Relaxed crystal structures

Ta5O11Cl2 (Amm2), relaxed in r2SCAN+D4:
{"group": "Amm2", "cell": {"a": 3.854, "b": 3.855, "c": 37.863}, "sites": [["Ta", "2a", 0, 0, 0.0612], ["Ta", "2b", 0.5, 0, 0.1312], ["Ta", "2b", 0.5, 0, 0.7015], ["Ta", "2b", 0.5, 0, 0.8018], ["Ta", "2b", 0.5, 0, 0.3723], ["O", "2a", 0, 0, 0.5632], ["O", "2b", 0.5, 0, 0.077], ["O", "2a", 0, 0, 0.1198], ["O", "2b", 0.5, 0, 0.6416], ["O", "2b", 0.5, 0, 0.1852], ["O", "2a", 0, 0, 0.698], ["O", "2b", 0.5, 0, 0.7505], ["O", "2a", 0, 0, 0.8011], ["O", "2b", 0.5, 0, 0.3146], ["O", "2b", 0.5, 0, 0.8587], ["O", "2a", 0, 0, 0.371], ["Cl", "2a", 0, 0, 0.0011], ["Cl", "2b", 0.5, 0, 0.4328]]}

Ta2Nb3O11Cl2 (Amm2), relaxed in r2SCAN+D4:
{"group": "Amm2", "cell": {"a": 3.851, "b": 3.853, "c": 37.936}, "sites": [["Ta", "2a", 0, 0, 0.0608], ["Nb", "2b", 0.5, 0, 0.1311], ["Nb", "2b", 0.5, 0, 0.7015], ["Nb", "2b", 0.5, 0, 0.8016], ["Ta", "2b", 0.5, 0, 0.3723], ["O", "2a", 0, 0, 0.5629], ["O", "2b", 0.5, 0, 0.0753], ["O", "2a", 0, 0, 0.118], ["O", "2b", 0.5, 0, 0.6406], ["O", "2b", 0.5, 0, 0.1843], ["O", "2a", 0, 0, 0.6981], ["O", "2b", 0.5, 0, 0.7502], ["O", "2a", 0, 0, 0.8011], ["O", "2b", 0.5, 0, 0.3151], ["O", "2b", 0.5, 0, 0.8594], ["O", "2a", 0, 0, 0.3711], ["Cl", "2a", 0, 0, 0.0008], ["Cl", "2b", 0.5, 0, 0.4328]]}

Ta3Nb2O11Cl2 (Amm2), relaxed in r2SCAN+D4:
{"group": "Amm2", "cell": {"a": 3.854, "b": 3.853, "c": 37.924}, "sites": [["Ta", "2a", 0, 0, 0.0608], ["Nb", "2b", 0.5, 0, 0.1309], ["Nb", "2b", 0.5, 0, 0.7011], ["Ta", "2b", 0.5, 0, 0.8011], ["Ta", "2b", 0.5, 0, 0.372], ["O", "2a", 0, 0, 0.5627], ["O", "2b", 0.5, 0, 0.0752], ["O", "2a", 0, 0, 0.118], ["O", "2b", 0.5, 0, 0.6411], ["O", "2b", 0.5, 0, 0.1843], ["O", "2a", 0, 0, 0.699], ["O", "2b", 0.5, 0, 0.7507], ["O", "2a", 0, 0, 0.8017], ["O", "2b", 0.5, 0, 0.3143], ["O", "2b", 0.5, 0, 0.8587], ["O", "2a", 0, 0, 0.3706], ["Cl", "2a", 0, 0, 0.0007], ["Cl", "2b", 0.5, 0, 0.4323]]}

Ta3Nb2O11ClF (P1), relaxed in r2SCAN+D4:
{"group": "P1", "cell": {"a": 5.45, "b": 5.453, "c": 18.679, "alpha": 85.87, "beta": 87.77, "gamma": 90.07}, "sites": [["Ta", "1a", 0.992, 0.9695, 0.1219], ["Ta", "1a", 0.4923, 0.4693, 0.1226], ["Nb", "1a", 0.2226, 0.6841, 0.265], ["Nb", "1a", 0.723, 0.1837, 0.2651], ["Nb", "1a", 0.4538, 0.8983, 0.408], ["Nb", "1a", 0.9539, 0.3984, 0.408], ["Ta", "1a", 0.422, 0.8521, 0.6117], ["Ta", "1a", 0.9224, 0.3524, 0.6117], ["Ta", "1a", 0.1692, 0.5502, 0.7564], ["Ta", "1a", 0.6692, 0.0504, 0.7558], ["O", "1a", 0.2414, 0.2186, 0.1251], ["O", "1a", 0.7418, 0.7183, 0.1262], ["O", "1a", 0.2381, 0.7123, 0.1515], ["O", "1a", 0.7381, 0.2118, 0.1517], ["O", "1a", 0.9774, 0.9415, 0.2385], ["O", "1a", 0.4753, 0.4394, 0.2388], ["O", "1a", 0.4707, 0.9281, 0.2859], ["O", "1a", 0.9693, 0.4295, 0.2858], ["O", "1a", 0.2079, 0.6573, 0.3739], ["O", "1a", 0.7088, 0.1565, 0.374], ["O", "1a", 0.2047, 0.1499, 0.4039], ["O", "1a", 0.7039, 0.6491, 0.4042], ["O", "1a", 0.4393, 0.8738, 0.5091], ["O", "1a", 0.9404, 0.3737, 0.5091], ["O", "1a", 0.176, 0.0993, 0.613], ["O", "1a", 0.6748, 0.5981, 0.6128], ["O", "1a", 0.1727, 0.5914, 0.6389], ["O", "1a", 0.6741, 0.0901, 0.6387], ["O", "1a", 0.4134, 0.8162, 0.729], ["O", "1a", 0.9131, 0.3168, 0.7291], ["O", "1a", 0.9123, 0.8083, 0.7543], ["O", "1a", 0.4113, 0.3086, 0.7535], ["Cl", "1a", 0.004, -0.0012, -0.0004], ["Cl", "1a", 0.1453, 0.5294, 0.8792], ["F", "1a", 0.5084, 0.4943, 0.0231], ["F", "1a", 0.6441, 0.0367, 0.8553]]}

Ta3Nb2O11F2 (Amm2), relaxed in r2SCAN+D4:
{"group": "Amm2", "cell": {"a": 3.855, "b": 3.854, "c": 31.898}, "sites": [["Ta", "2a", 0, 0, 0.0554], ["Nb", "2b", 0.5, 0, 0.1387], ["Nb", "2b", 0.5, 0, 0.722], ["Ta", "2b", 0.5, 0, 0.8409], ["Ta", "2b", 0.5, 0, 0.425], ["O", "2a", 0, 0, 0.5578], ["O", "2b", 0.5, 0, 0.0724], ["O", "2a", 0, 0, 0.1233], ["O", "2b", 0.5, 0, 0.6508], ["O", "2b", 0.5, 0, 0.2022], ["O", "2a", 0, 0, 0.7197], ["O", "2b", 0.5, 0, 0.7811], ["O", "2a", 0, 0, 0.8417], ["O", "2b", 0.5, 0, 0.3569], ["O", "2b", 0.5, 0, 0.9095], ["O", "2a", 0, 0, 0.4241], ["F", "2a", 0, 0, -0.0027], ["F", "2b", 0.5, 0, 0.4837]]}

Ta6Nb4O22BrF3 (P1), relaxed in r2SCAN+D4:
{"group": "P1", "cell": {"a": 7.714, "b": 7.708, "c": 18.395, "alpha": 83.2, "beta": 90.67, "gamma": 90.04}, "sites": [["Ta", "1a", 0, 0.9549, 0.1301], ["Ta", "1a", 0.5003, 0.9546, 0.13], ["Ta", "1a", 0.0032, 0.4541, 0.1312], ["Ta", "1a", 0.5038, 0.4541, 0.1307], ["Nb", "1a", 0.2551, 0.9131, 0.2758], ["Nb", "1a", 0.7551, 0.914, 0.2759], ["Nb", "1a", 0.2569, 0.4132, 0.2763], ["Nb", "1a", 0.7568, 0.414, 0.2765], ["Nb", "1a", 0.2601, 0.1212, 0.4218], ["Nb", "1a", 0.7601, 0.1229, 0.4217], ["Nb", "1a", 0.2601, 0.6218, 0.4217], ["Nb", "1a", 0.7601, 0.6236, 0.4216], ["Ta", "1a", 0.2619, 0.0616, 0.6295], ["Ta", "1a", 0.762, 0.0662, 0.6292], ["Ta", "1a", 0.2619, 0.5613, 0.6294], ["Ta", "1a", 0.762, 0.5661, 0.6291], ["Ta", "1a", 0.2802, 0.2694, 0.7768], ["Ta", "1a", 0.7798, 0.2752, 0.7764], ["Ta", "1a", 0.2819, 0.7691, 0.7765], ["Ta", "1a", 0.7815, 0.7749, 0.776], ["O", "1a", 0.0027, 0.2033, 0.1357], ["O", "1a", 0.5014, 0.2033, 0.1336], ["O", "1a", 0.0028, 0.7044, 0.1329], ["O", "1a", 0.501, 0.7039, 0.1316], ["O", "1a", 0.2518, 0.9457, 0.1601], ["O", "1a", 0.7513, 0.9455, 0.1605], ["O", "1a", 0.2539, 0.4466, 0.16], ["O", "1a", 0.7537, 0.4469, 0.1606], ["O", "1a", 0.0042, 0.92, 0.249], ["O", "1a", 0.5042, 0.9204, 0.2488], ["O", "1a", 0.0061, 0.4226, 0.2495], ["O", "1a", 0.5061, 0.4216, 0.249], ["O", "1a", 0.2564, 0.157, 0.2969], ["O", "1a", 0.7565, 0.1578, 0.2971], ["O", "1a", 0.2568, 0.6574, 0.2971], ["O", "1a", 0.7561, 0.6582, 0.2973], ["O", "1a", 0.2595, 0.3816, 0.3869], ["O", "1a", 0.7591, 0.3827, 0.3871], ["O", "1a", 0.2588, 0.8817, 0.3869], ["O", "1a", 0.7588, 0.8828, 0.387], ["O", "1a", 0.0099, 0.1236, 0.4176], ["O", "1a", 0.5099, 0.1235, 0.4175], ["O", "1a", 0.0099, 0.6235, 0.4175], ["O", "1a", 0.5099, 0.6236, 0.4176], ["O", "1a", 0.2627, 0.0901, 0.5249], ["O", "1a", 0.7625, 0.0963, 0.5248], ["O", "1a", 0.2627, 0.5902, 0.5248], ["O", "1a", 0.7626, 0.5966, 0.5247], ["O", "1a", 0.015, 0.0639, 0.6306], ["O", "1a", 0.5151, 0.0632, 0.6307], ["O", "1a", 0.0149, 0.563, 0.6304], ["O", "1a", 0.515, 0.5638, 0.6306], ["O", "1a", 0.2669, 0.3043, 0.657], ["O", "1a", 0.7671, 0.3077, 0.657], ["O", "1a", 0.2664, 0.8043, 0.657], ["O", "1a", 0.7681, 0.8077, 0.6567], ["O", "1a", 0.2709, 0.528, 0.7487], ["O", "1a", 0.7719, 0.5319, 0.7489], ["O", "1a", 0.2712, 1.0284, 0.7491], ["O", "1a", 0.7716, 1.0318, 0.7492], ["O", "1a", 0.0234, 0.272, 0.7763], ["O", "1a", 0.5234, 0.2726, 0.7749], ["O", "1a", 0.0246, 0.7735, 0.7751], ["O", "1a", 0.524, 0.7735, 0.773], ["Br", "1a", -0.015, 0.0008, -0.0022], ["Br", "1a", 0.2819, 0.7216, 0.9097], ["F", "1a", 0.4962, 0.9856, 0.0287], ["F", "1a", -0.0009, 0.4795, 0.0298], ["F", "1a", 0.5126, 0.4785, 0.0295], ["F", "1a", 0.7721, 0.7481, 0.8775], ["F", "1a", 0.2756, 0.2375, 0.8784], ["F", "1a", 0.7708, 0.253, 0.8778]]}

LaTa2W2O11Cl2 (I4/mmm), relaxed in r2SCAN+D4:
{"group": "I4/mmm", "cell": {"a": 3.816, "c": 38.683}, "sites": [["La", "2b", 0, 0, 0.5], ["Ta", "4e", 0, 0, 0.0594], ["W", "4e", 0, 0, 0.1588], ["O", "2a", 0, 0, 0], ["O", "8g", 0, 0.5, 0.0478], ["O", "4e", 0, 0, 0.1059], ["O", "8g", 0, 0.5, 0.157], ["Cl", "4e", 0, 0, 0.2176]]}

LaTa2W2O11ClF (P21/m), relaxed in r2SCAN+D4:
{"group": "P2_1/m", "cell": {"a": 5.399, "b": 5.399, "c": 18.941, "beta": 96.65}, "sites": [["La", "2e", 0.7597, 0.25, 0], ["Ta", "2e", 0.3026, 0.25, 0.1225], ["Ta", "2e", 0.7969, 0.75, 0.1215], ["W", "2e", 0.3947, 0.25, 0.3268], ["W", "2e", 0.8941, 0.75, 0.3243], ["O", "2e", 0.214, 0.25, -0.0004], ["O", "4f", 0.5372, 0.0002, 0.0922], ["O", "4f", 0.0428, 0.0003, 0.1047], ["O", "2e", 0.3655, 0.25, 0.2178], ["O", "2e", 0.8139, 0.75, 0.2173], ["O", "4f", 0.6383, 0.001, 0.3259], ["O", "4f", 0.1345, -0.0014, 0.3178], ["Cl", "2e", 0.4035, 0.25, 0.4463], ["F", "2e", 0.9455, 0.75, 0.4226]]}

Ta3Nb2O11BrF (P1), relaxed in r2SCAN+D4:
{"group": "P1", "cell": {"a": 5.45, "b": 5.451, "c": 19.27, "alpha": 86.03, "beta": 90.86, "gamma": 90.07}, "sites": [["Ta", "1a", 0.9916, 0.9681, 0.1276], ["Ta", "1a", 0.4919, 0.4678, 0.1289], ["Nb", "1a", 0.2485, 0.6843, 0.2665], ["Nb", "1a", 0.7493, 0.1835, 0.2666], ["Nb", "1a", 0.5064, 0.8998, 0.4051], ["Nb", "1a", 1.0065, 0.3998, 0.4051], ["Ta", "1a", 0.5124, 0.8553, 0.6024], ["Ta", "1a", 1.0131, 0.3559, 0.6024], ["Ta", "1a", 0.2862, 0.5553, 0.7427], ["Ta", "1a", 0.7861, 0.0555, 0.7417], ["O", "1a", 0.2415, 0.217, 0.1309], ["O", "1a", 0.7422, 0.7172, 0.1317], ["O", "1a", 0.243, 0.7111, 0.1567], ["O", "1a", 0.7433, 0.2106, 0.1567], ["O", "1a", 0.9983, 0.941, 0.2408], ["O", "1a", 0.4968, 0.4394, 0.2411], ["O", "1a", 0.5005, 0.9285, 0.2868], ["O", "1a", 0.9995, 0.4295, 0.2868], ["O", "1a", 0.254, 0.6586, 0.372], ["O", "1a", 0.7553, 0.1573, 0.3721], ["O", "1a", 0.2567, 0.1515, 0.4011], ["O", "1a", 0.7556, 0.6503, 0.4013], ["O", "1a", 0.5108, 0.8761, 0.503], ["O", "1a", 1.0118, 0.3763, 0.503], ["O", "1a", 0.2665, 0.1026, 0.6036], ["O", "1a", 0.7653, 0.6015, 0.6034], ["O", "1a", 0.2681, 0.5951, 0.6287], ["O", "1a", 0.7694, 0.0939, 0.6285], ["O", "1a", 0.5253, 0.8209, 0.716], ["O", "1a", 1.0253, 0.3214, 0.716], ["O", "1a", 1.029, 0.8129, 0.7406], ["O", "1a", 0.5278, 0.3136, 0.7399], ["Br", "1a", -0.0186, -0.0019, 0.0011], ["Br", "1a", 0.2853, 0.5333, 0.8697], ["F", "1a", 0.4881, 0.4922, 0.0324], ["F", "1a", 0.7806, 0.0431, 0.8382]]}

Ta3Nb2O11ClF (Cmcm), relaxed in r2SCAN+D4:
{"group": "Cmcm", "cell": {"a": 3.834, "b": 72.823, "c": 3.854}, "sites": [["Nb", "4c", 0, 0.0181, 0.25], ["Nb", "4c", 0, 0.0751, 0.25], ["Ta", "4c", 0, 0.8884, 0.25], ["Ta", "4c", 0, 0.8362, 0.25], ["Ta", "4c", 0, 0.2008, 0.25], ["O", "4c", 0, 0.99, 0.25], ["O", "4c", 0, 0.5222, 0.25], ["O", "4c", 0, 0.5724, 0.25], ["O", "4c", 0, 0.9181, 0.25], ["O", "4c", 0, 0.1043, 0.25], ["O", "4c", 0, 0.3892, 0.25], ["O", "4c", 0, 0.8624, 0.25], ["O", "4c", 0, 0.3357, 0.25], ["O", "4c", 0, 0.1707, 0.25], ["O", "4c", 0, 0.8062, 0.25], ["O", "4c", 0, 0.6998, 0.25], ["F", "4c", 0, 0.0475, 0.25], ["Cl", "4c", 0, 0.2321, 0.25]]}

Ta3Nb2O11ClF (Cmcm), relaxed in r2SCAN+D4:
{"group": "Cmcm", "cell": {"a": 3.888, "b": 71.904, "c": 3.829}, "sites": [["Nb", "4c", 0, 0.0192, 0.25], ["Nb", "4c", 0, 0.0721, 0.25], ["Ta", "4c", 0, 0.8903, 0.25], ["Ta", "4c", 0, 0.8375, 0.25], ["Ta", "4c", 0, 0.2002, 0.25], ["O", "4c", 0, 0.988, 0.25], ["F", "4c", 0, 0.5178, 0.25], ["O", "4c", 0, 0.5716, 0.25], ["O", "4c", 0, 0.9208, 0.25], ["O", "4c", 0, 0.1027, 0.25], ["O", "4c", 0, 0.3909, 0.25], ["O", "4c", 0, 0.8639, 0.25], ["O", "4c", 0, 0.337, 0.25], ["O", "4c", 0, 0.1697, 0.25], ["O", "4c", 0, 0.807, 0.25], ["O", "4c", 0, 0.6995, 0.25], ["O", "4c", 0, 0.0448, 0.25], ["Cl", "4c", 0, 0.232, 0.25]]}

Ta3Nb2O11ClF (Pmmn), relaxed in r2SCAN+D4:
{"group": "Pmmn", "origin": 1, "cell": {"a": 3.854, "b": 3.855, "c": 34.904}, "sites": [["Ta", "2a", 0, 0, 0.1026], ["Nb", "2b", 0, 0.5, 0.8213], ["Nb", "2a", 0, 0, 0.7452], ["Ta", "2a", 0, 0, 0.6365], ["Ta", "2b", 0, 0.5, 0.5595], ["O", "2b", 0, 0.5, 0.1043], ["O", "2b", 0, 0.5, 0.8818], ["O", "2a", 0, 0, 0.1645], ["O", "2a", 0, 0, 0.8104], ["O", "2b", 0, 0.5, 0.7634], ["O", "2b", 0, 0.5, 0.2524], ["O", "2a", 0, 0, 0.6913], ["O", "2b", 0, 0.5, 0.3639], ["O", "2b", 0, 0.5, 0.6222], ["O", "2a", 0, 0, 0.574], ["O", "2a", 0, 0, 0.4391], ["Cl", "2a", 0, 0, 0.0371], ["F", "2b", 0, 0.5, 0.5063]]}
